Relaxed point defects in CdSrB8O14 (Pm)

Each is one defect in a periodic cell, named by the atoms that it adds and removes. Nearby atoms may have rearranged, and its site needn't be the most stable one. Unless it was free, the lattice is the bulk crystal's, which may come from another functional.

B in place of one O atom (B41Cd5O69Sr5, charge +5), loosely relaxed in r2SCAN:
120
Lattice="-4.4297 0 -8.4421 8.7869 0 -4.1639 0 -10.6825 0" pbc="T T T"
O 2.752 -8.315 -11.377
O 2.765 -2.349 -11.358
O 3.161 -10.677 -11.152
O 5.013 -9.152 -10.956
O 5.034 -1.446 -10.994
B 1.392 -7.982 -10.792
Sr 3.012 -5.259 -10.811
B 3.558 -9.392 -10.661
B 1.397 -2.632 -10.744
B 3.623 -1.293 -10.665
O 1.571 -7.72 -9.293
O 1.627 -2.926 -9.261
O 3.35 -9.257 -9.247
O 5.924 -7.71 -9.224
O 5.983 -2.915 -9.238
O 3.442 -1.42 -9.236
O -1.122 -1.13 -9.168
O 1.04 -5.325 -9.062
O -1.21 -9.387 -8.957
B -1.51 -8.017 -9.006
O -3.177 -5.318 -9.014
O 5.593 -5.321 -8.974
O -0.629 -3.642 -8.955
O -0.7 -6.986 -8.862
O 3.728 -6.835 -8.912
O 3.751 -3.83 -8.864
B 2.944 -7.999 -8.667
B -3.616 -6.618 -8.618
B 0.748 -6.643 -8.588
B -3.665 -4.014 -8.567
B 0.741 -3.986 -8.581
B 2.997 -2.664 -8.647
B -1.496 -2.633 -8.611
Cd 1.736 -0.071 -8.551
Cd -3.853 -0.013 -8.642
B 5.103 -6.581 -8.51
B 5.144 -4.023 -8.534
B -1.153 -10.626 -8.445
Cd 5.659 -0.043 -8.4
O 2.776 -8.289 -7.173
O 7.17 -8.282 -7.196
O -3.152 -6.877 -7.224
O 0.965 -6.769 -7.182
O 0.977 -3.869 -7.16
O 5.326 -6.776 -7.11
O -3.444 -3.864 -7.149
O 5.359 -3.853 -7.113
O -1.602 -2.392 -7.147
O 2.816 -2.369 -7.136
O 7.174 -2.351 -7.14
O -1.138 -0.02 -7.056
O 3.195 -10.669 -6.897
O 0.607 -9.157 -6.825
O 0.66 -1.479 -6.811
O 5.042 -9.193 -6.746
O 5.05 -1.441 -6.691
B 1.444 -7.94 -6.574
Sr 3.119 -5.276 -6.57
Sr -1.239 -5.24 -6.576
B 1.458 -2.682 -6.558
B 3.64 -9.377 -6.45
B 5.796 -7.979 -6.542
Sr 7.496 -5.313 -6.545
B -3.022 -2.665 -6.545
B 5.807 -2.664 -6.516
B -3.28 -7.93 -6.408
B -0.708 -1.452 -6.443
B 3.64 -1.272 -6.419
B -0.539 -9.586 -6.3
O -1.181 -9.275 -5.183
O 7.8 -9.228 -5.085
O 1.615 -7.678 -5.113
O 6.048 -7.678 -5.058
O 1.614 -2.922 -5.05
O -0.994 -1.392 -5.077
O 3.372 -9.227 -5.039
O 6.008 -2.941 -5.022
O 3.376 -1.379 -4.997
O 7.703 -1.376 -5.043
O -0.65 -6.895 -4.782
O 1.164 -5.306 -4.796
O 3.776 -6.813 -4.705
O 5.621 -5.301 -4.742
O -0.642 -3.782 -4.66
O 3.756 -3.794 -4.632
O 8.179 -3.782 -4.645
B -1.469 -7.999 -4.509
B 2.975 -7.951 -4.549
O 8.212 -6.836 -4.544
B -1.437 -2.63 -4.456
B 7.385 -8.001 -4.441
B 0.731 -6.614 -4.405
B 5.168 -6.607 -4.355
B 2.982 -2.634 -4.444
B 7.356 -2.646 -4.428
Cd 5.838 -0.072 -4.433
B 0.751 -4.001 -4.338
B 5.156 -4.003 -4.32
Cd 1.418 -0.144 -4.297
O 2.814 -8.285 -2.998
O 0.946 -6.815 -2.988
O 5.353 -6.802 -2.927
O 1.006 -3.824 -2.914
O 5.355 -3.812 -2.894
O 2.813 -2.302 -2.883
O -1.272 -10.665 -2.808
O 3.153 -10.633 -2.789
B 3.698 -9.395 -2.767
O 0.62 -9.232 -2.721
O 5.027 -9.212 -2.58
B 1.359 -8.041 -2.472
O 0.629 -1.417 -2.537
O 5.047 -1.389 -2.468
B -0.798 -9.38 -2.388
Sr 3.137 -5.272 -2.403
B 3.658 -1.207 -2.356
B 1.417 -2.619 -2.316
B -0.814 -1.262 -2.333
O 1.594 -7.774 -0.961
O 1.626 -2.865 -0.807

B in place of one O atom (B41Cd5O69Sr5, charge -1), loosely relaxed in r2SCAN:
120
Lattice="-4.4297 0 -8.4421 8.7869 0 -4.1639 0 -10.6825 0" pbc="T T T"
O 2.786 -8.294 -11.383
O 2.774 -2.38 -11.382
O 3.177 -10.673 -11.153
O 5.05 -9.185 -10.976
O 5.034 -1.458 -10.982
B 1.406 -8.018 -10.819
Sr 3.091 -5.337 -10.812
B 1.396 -2.665 -10.791
B 3.643 -9.395 -10.685
B 3.625 -1.265 -10.683
O -1.033 -9.289 -9.395
O 3.38 -9.264 -9.261
O 1.595 -7.762 -9.311
O 1.596 -2.968 -9.293
O 5.993 -2.955 -9.267
O -1.043 -1.412 -9.309
O 3.349 -1.408 -9.266
O 5.936 -7.723 -9.17
O -0.608 -6.826 -9.147
O 1.243 -5.369 -8.953
O 5.586 -5.341 -8.974
O 3.723 -6.838 -8.861
O -0.641 -3.835 -8.926
O 3.749 -3.82 -8.899
B -1.39 -7.998 -8.78
B 2.959 -8.035 -8.689
B -1.436 -2.65 -8.722
B 2.962 -2.646 -8.686
B 0.714 -6.693 -8.646
B -3.672 -6.646 -8.608
B 0.754 -4.053 -8.585
B -3.66 -4.031 -8.624
B 5.141 -4.029 -8.564
Cd -2.85 -10.575 -8.472
Cd 5.863 -10.642 -8.486
B 5.126 -6.648 -8.52
Cd 1.417 -10.672 -8.44
B -1.503 -8.285 -7.19
O 2.775 -8.295 -7.184
O 0.784 -6.984 -7.2
O -3.574 -6.745 -7.158
O -3.45 -3.863 -7.194
O 0.969 -3.891 -7.161
O -1.61 -2.399 -7.202
O 2.795 -2.386 -7.18
O 7.18 -8.263 -7.101
O 5.328 -6.776 -7.087
O 5.356 -3.869 -7.139
O 7.19 -2.387 -7.145
O 3.2 -10.677 -6.957
O -1.194 -0.035 -6.922
O 5.044 -9.193 -6.787
O 0.642 -1.505 -6.83
O 5.051 -1.463 -6.793
Sr -1.361 -5.333 -6.656
Sr 3.069 -5.367 -6.624
Sr 7.5 -5.339 -6.599
B -2.989 -2.656 -6.608
B 1.422 -2.679 -6.587
B 5.816 -2.659 -6.559
O 0.798 -9.408 -6.511
B 3.644 -9.399 -6.478
B 1.412 -8.092 -6.545
B 5.804 -7.994 -6.528
B -2.963 -7.919 -6.538
B -0.756 -1.311 -6.489
B 3.642 -1.272 -6.483
B -0.698 -9.438 -6.39
O 3.394 -9.235 -5.07
O 1.638 -7.664 -5.1
O 1.603 -2.96 -5.092
O 6.004 -2.944 -5.057
O -0.991 -1.448 -5.066
O 3.379 -1.419 -5.071
O 7.775 -9.265 -5.012
O 5.998 -7.725 -5.04
O 7.78 -1.418 -5.024
O -1.022 -9.338 -4.929
O 1.179 -5.334 -4.85
O 5.62 -5.326 -4.794
O -0.654 -6.894 -4.743
O 8.148 -6.852 -4.696
O 3.772 -6.824 -4.666
O -0.655 -3.844 -4.711
O 3.76 -3.827 -4.701
O 8.16 -3.822 -4.67
B -1.449 -8.06 -4.454
B 2.984 -8.008 -4.48
B -1.426 -2.66 -4.489
B 2.973 -2.644 -4.488
Cd 1.392 -10.609 -4.352
B 7.379 -8.024 -4.444
B 0.739 -6.646 -4.413
B 5.173 -6.63 -4.353
B 0.743 -4.032 -4.4
B 5.16 -4.025 -4.368
B 7.378 -2.646 -4.447
Cd 5.9 -10.68 -4.265
O 2.776 -8.299 -3.008
O 0.952 -6.788 -2.991
O 0.964 -3.869 -2.974
O 2.8 -2.39 -2.979
O 5.416 -6.781 -2.937
O 5.37 -3.873 -2.937
O 3.185 -0.016 -2.816
O -1.234 -10.68 -2.721
O 5.048 -9.194 -2.663
O 0.634 -9.199 -2.596
O 0.65 -1.463 -2.61
O 5.055 -1.469 -2.582
B 3.632 -9.415 -2.351
B 1.402 -7.993 -2.379
Sr 3.082 -5.308 -2.45
B 1.419 -2.654 -2.387
B -0.762 -9.4 -2.267
B -0.75 -1.268 -2.279
B 3.637 -1.272 -2.297
O 1.608 -7.691 -0.923
O 1.627 -2.963 -0.886
O 1.219 -5.334 -0.609

B in place of one O atom (B41Cd5O69Sr5, charge +2, atomic moments summing to 0.8 μB), loosely relaxed in r2SCAN:
120
Lattice="-4.4297 0 -8.4421 8.7869 0 -4.1639 0 -10.6825 0" pbc="T T T"
O 2.783 -8.319 -11.392
O 2.784 -2.383 -11.374
O 3.163 -0.005 -11.154
O 5.037 -1.446 -11.009
O 5.019 -9.168 -10.916
B 1.409 -8.041 -10.882
Sr 3.128 -5.269 -10.863
B 1.401 -2.657 -10.787
B 3.559 -9.427 -10.665
B 3.629 -1.28 -10.691
O 1.538 -7.708 -9.351
O 3.263 -9.267 -9.254
O -0.986 -9.229 -9.34
O -0.649 -6.742 -9.254
O 1.602 -2.951 -9.281
O 5.982 -2.935 -9.267
O -1.046 -1.409 -9.284
O 3.39 -1.412 -9.26
O 5.91 -7.691 -9.216
B 0.7 -6.571 -9.081
O -3.185 -5.346 -9.029
O 5.55 -5.326 -8.998
B -1.413 -7.944 -8.901
O 3.695 -6.856 -8.875
O 1.265 -5.356 -8.948
O -0.629 -3.83 -8.928
O 3.744 -3.816 -8.88
B 2.888 -8.022 -8.667
B -1.437 -2.655 -8.719
B 2.978 -2.643 -8.67
B -3.628 -6.651 -8.635
B -3.652 -4.028 -8.623
B 0.752 -3.998 -8.582
B 5.137 -4.007 -8.56
Cd -2.915 -10.676 -8.532
B 5.089 -6.597 -8.512
Cd 1.499 -0.13 -8.489
Cd 5.791 -0.052 -8.424
B -0.698 -8.082 -7.298
O 2.669 -8.291 -7.171
O -3.32 -6.83 -7.177
O -3.458 -3.862 -7.189
O 0.987 -3.901 -7.166
O -1.616 -2.414 -7.199
O 2.798 -2.375 -7.167
O 7.164 -8.267 -7.135
O 0.431 -7.382 -7.107
O 5.328 -6.761 -7.109
O 5.366 -3.858 -7.138
O 7.189 -2.361 -7.144
O 3.208 -10.673 -6.951
O -1.212 -0.036 -6.962
O 0.628 -1.525 -6.859
O 5.017 -9.161 -6.821
O 5.048 -1.457 -6.75
Sr 3.145 -5.317 -6.576
Sr 7.496 -5.33 -6.567
Sr -1.337 -5.194 -6.611
B 1.426 -2.679 -6.579
B -3 -2.649 -6.605
B 3.651 -9.405 -6.462
B 5.796 -7.985 -6.541
B 5.824 -2.655 -6.542
B -0.763 -1.34 -6.51
B 3.638 -1.267 -6.458
B 1.401 -8.248 -6.396
B -3.308 -7.931 -6.397
B -0.678 -9.606 -6.3
O 0.808 -9.577 -6.308
O 3.404 -9.231 -5.063
O 1.647 -7.663 -5.076
O 6.031 -7.703 -5.063
O 1.601 -2.951 -5.087
O -0.996 -1.424 -5.085
O -1.225 -9.325 -5.025
O 7.816 -9.255 -5.031
O 6.018 -2.94 -5.046
O 3.365 -1.394 -5.047
O 7.781 -1.399 -5.017
O 1.145 -5.335 -4.851
O 5.623 -5.311 -4.805
O -0.668 -6.911 -4.737
O 3.788 -6.824 -4.664
O -0.663 -3.812 -4.699
O 3.772 -3.798 -4.692
O 8.174 -3.815 -4.672
O 8.193 -6.849 -4.609
B -1.48 -8.048 -4.451
B 3.015 -8.006 -4.463
B 7.4 -8.034 -4.457
B -1.431 -2.626 -4.481
B 2.975 -2.629 -4.473
B 0.725 -6.642 -4.391
B 5.188 -6.611 -4.371
B 0.729 -4.012 -4.394
B 5.174 -4.012 -4.362
B 7.389 -2.639 -4.448
Cd 1.478 -0.041 -4.286
Cd 5.885 -0.044 -4.295
O 2.792 -8.302 -2.991
O 0.955 -6.79 -2.973
O 5.444 -6.781 -2.956
O 0.945 -3.85 -2.97
O 2.796 -2.377 -2.966
O 5.382 -3.872 -2.926
O -1.231 -10.668 -2.743
O 5.054 -9.206 -2.683
O 3.184 -0.002 -2.743
O 0.636 -9.197 -2.649
Sr 3.017 -5.203 -2.559
O 5.061 -1.46 -2.561
O 0.656 -1.442 -2.577
B 1.408 -8.017 -2.421
B 1.412 -2.643 -2.373
B -0.756 -9.398 -2.291
B 3.661 -9.409 -2.337
B -0.757 -1.256 -2.277
B 3.648 -1.273 -2.266
O 1.628 -7.73 -0.897
O 1.634 -2.971 -0.881

B in place of one O atom (B41Cd5O69Sr5, charge +4, atomic moments summing to 0.7 μB), loosely relaxed in r2SCAN:
120
Lattice="-4.4297 0 -8.4421 8.7869 0 -4.1639 0 -10.6825 0" pbc="T T T"
O 2.755 -8.311 -11.378
O 2.771 -2.356 -11.36
O 3.177 -10.677 -11.165
O 4.992 -9.134 -10.891
O 5.017 -1.465 -10.926
B 1.395 -7.98 -10.801
Sr 3.027 -5.263 -10.807
B 1.399 -2.632 -10.754
B 3.55 -9.397 -10.647
B 3.614 -1.29 -10.646
O 1.561 -7.714 -9.299
O 1.611 -2.928 -9.264
O 3.294 -9.277 -9.24
O 5.933 -7.685 -9.211
O 5.991 -2.941 -9.235
O 3.378 -1.392 -9.223
O -1.028 -1.182 -9.184
O -1.015 -9.342 -8.957
B -1.46 -8.034 -9.015
O -3.169 -5.329 -9.02
O 1.064 -5.322 -9.048
O 5.57 -5.319 -8.973
O -0.704 -6.943 -8.885
O 3.726 -6.852 -8.918
O 3.746 -3.805 -8.866
O -0.641 -3.664 -8.943
B 2.926 -8.011 -8.668
B -3.595 -6.636 -8.621
B 0.736 -6.642 -8.592
B -3.65 -4.016 -8.578
B 0.732 -3.984 -8.581
B -1.481 -2.597 -8.636
B 2.973 -2.644 -8.643
Cd -3.788 -0.01 -8.633
B -1.447 -10.611 -8.491
B 5.098 -6.583 -8.505
B 5.137 -4.016 -8.532
Cd 1.626 -0.055 -8.511
Cd 5.676 -0.048 -8.428
O 2.769 -8.282 -7.172
O 7.167 -8.281 -7.196
O -3.142 -6.88 -7.222
O 0.941 -6.786 -7.18
O -3.439 -3.869 -7.158
O 0.967 -3.862 -7.156
O -1.615 -2.377 -7.16
O 5.321 -6.773 -7.105
O 5.353 -3.853 -7.109
O 2.801 -2.366 -7.131
O 7.168 -2.353 -7.141
O -1.155 -0.017 -7.054
O 3.181 -10.667 -6.905
O 0.628 -9.183 -6.786
O 5.036 -9.191 -6.763
O 0.647 -1.474 -6.787
O 5.041 -1.441 -6.705
B 1.436 -7.951 -6.567
Sr 3.111 -5.281 -6.577
Sr -1.246 -5.244 -6.585
B 1.442 -2.672 -6.55
B 3.636 -9.382 -6.459
B 5.795 -7.983 -6.547
Sr 7.503 -5.323 -6.544
B -3.026 -2.666 -6.544
B 5.804 -2.658 -6.52
B -0.741 -1.407 -6.46
B -3.289 -7.92 -6.386
B 3.631 -1.263 -6.425
B -0.554 -9.603 -6.319
O -1.192 -9.257 -5.198
O 7.797 -9.236 -5.085
O 1.622 -7.673 -5.107
O 6.052 -7.678 -5.062
O -1.03 -1.384 -5.081
O 3.374 -9.228 -5.047
O 1.618 -2.927 -5.045
O 6.015 -2.934 -5.025
O 3.374 -1.375 -5
O 7.736 -1.382 -5.046
O -0.642 -6.884 -4.765
O 1.171 -5.308 -4.801
O 5.627 -5.3 -4.752
O 3.78 -6.814 -4.704
O -0.632 -3.778 -4.658
O 8.229 -6.851 -4.552
O 3.765 -3.788 -4.638
O 8.185 -3.79 -4.648
B -1.464 -7.994 -4.509
B 2.984 -7.959 -4.544
B -1.439 -2.628 -4.461
B 7.392 -8.01 -4.443
B 0.743 -6.615 -4.397
B 5.175 -6.606 -4.361
B 2.987 -2.627 -4.437
B 7.372 -2.644 -4.432
Cd 5.86 -0.072 -4.402
B 0.761 -4.001 -4.338
B 5.164 -4.001 -4.326
Cd 1.44 -0.124 -4.297
O 2.823 -8.294 -2.997
O 0.969 -6.81 -2.979
O 5.363 -6.793 -2.933
O 1.015 -3.843 -2.915
O 5.365 -3.822 -2.901
O 2.819 -2.311 -2.886
O -1.266 -10.666 -2.806
O 3.161 -10.638 -2.759
B 3.705 -9.403 -2.723
O 0.616 -9.218 -2.744
O 5.044 -9.209 -2.616
O 0.623 -1.445 -2.596
B 1.372 -8.047 -2.464
O 5.06 -1.4 -2.51
B -0.792 -9.382 -2.384
Sr 3.144 -5.271 -2.399
B 1.42 -2.624 -2.328
B -0.8 -1.265 -2.339
B 3.669 -1.217 -2.303
O 1.62 -7.802 -0.953
O 1.625 -2.865 -0.821
